Relaxed point defects in TiSi2N4 (R-3m)

Each is one defect in a periodic cell, named by the atoms that it adds and removes. Nearby atoms may have rearranged, and its site needn't be the most stable one. Unless it was free, the lattice is the bulk crystal's, which may come from another functional.

One N vacancy (N47Si24Ti12), relaxed in r2SCAN:
83
Lattice="8.8263 5.0959 0 0 -10.1917 0 2.9421 -23.7807 -9.7715" pbc="T T T"
Ti 5.884 -28.971 -9.701
Ti 4.33 -26.281 -9.701
Ti 7.438 -26.28 -9.701
N 4.425 -28.019 -8.662
N 7.344 -28.019 -8.662
N 5.884 -25.49 -8.662
N 2.934 -30.579 -8.649
N 2.951 -25.483 -8.633
N 8.818 -25.482 -8.632
N 4.414 -22.92 -8.649
N 7.357 -22.92 -8.65
N 10.288 -22.935 -8.649
N 5.885 -20.372 -8.632
N 8.835 -20.387 -8.649
N 10.305 -17.837 -8.65
Si 2.942 -25.475 -6.883
Si 4.413 -22.929 -6.913
Si 7.356 -22.929 -6.914
Si 2.943 -20.381 -6.913
Si 5.885 -20.381 -6.884
Si 8.827 -20.38 -6.913
Si 4.416 -17.831 -6.918
Si 7.353 -17.831 -6.917
Si 10.299 -17.833 -6.913
Si 5.884 -15.288 -6.917
Si 8.827 -15.285 -6.884
Si 10.298 -12.736 -6.914
N 2.943 -23.777 -6.42
N 4.413 -21.23 -6.415
N 7.357 -21.23 -6.415
N 2.946 -18.68 -6.428
N 5.885 -18.679 -6.416
N 8.824 -18.68 -6.428
N 4.416 -16.135 -6.416
N 7.353 -16.135 -6.416
N 10.299 -16.134 -6.414
N 5.885 -13.59 -6.429
N 8.827 -13.585 -6.414
N 10.297 -11.039 -6.415
N 1.47 -17.832 -3.344
N 2.941 -15.274 -3.308
N 5.882 -15.289 -3.336
N 1.483 -12.75 -3.307
N 4.398 -12.75 -3.307
N 7.349 -12.744 -3.344
N 2.941 -10.195 -3.337
N 5.879 -10.197 -3.345
N 8.826 -10.193 -3.336
N 4.411 -7.641 -3.344
N 7.359 -7.648 -3.343
N 8.829 -5.101 -3.345
Si 7.354 -11.043 -2.856
Si 2.941 -8.495 -2.856
Si 5.883 -8.495 -2.873
Si 7.353 -5.947 -2.856
Si 8.825 -3.399 -2.872
Si 1.475 -16.133 -2.845
Si 5.875 -13.59 -2.845
Si 1.472 -11.051 -2.846
Si 4.409 -11.051 -2.846
Si 8.833 -8.494 -2.845
Si 4.407 -5.941 -2.846
Si 2.941 -13.591 -2.669
N 1.475 -11.069 -1.107
N 2.941 -8.501 -1.119
N 5.883 -8.494 -1.129
N 1.491 -5.928 -1.107
N 4.391 -5.928 -1.107
N 7.349 -5.942 -1.119
N 5.856 -3.388 -1.106
N 8.825 -3.399 -1.129
N 4.407 -0.878 -1.107
N 7.36 -0.847 -1.119
N 8.852 1.707 -1.106
Ti 1.467 -7.678 -0.005
Ti 0.022 -5.083 -0.003
Ti 5.863 -5.083 -0.003
Ti 8.798 -5.074 -0.004
Ti 7.388 -2.534 -0.005
Ti 2.941 -0.025 -0.004
Ti 5.912 0.022 -0.005
Ti 4.417 2.514 -0.005
Ti 7.322 2.562 -0.005
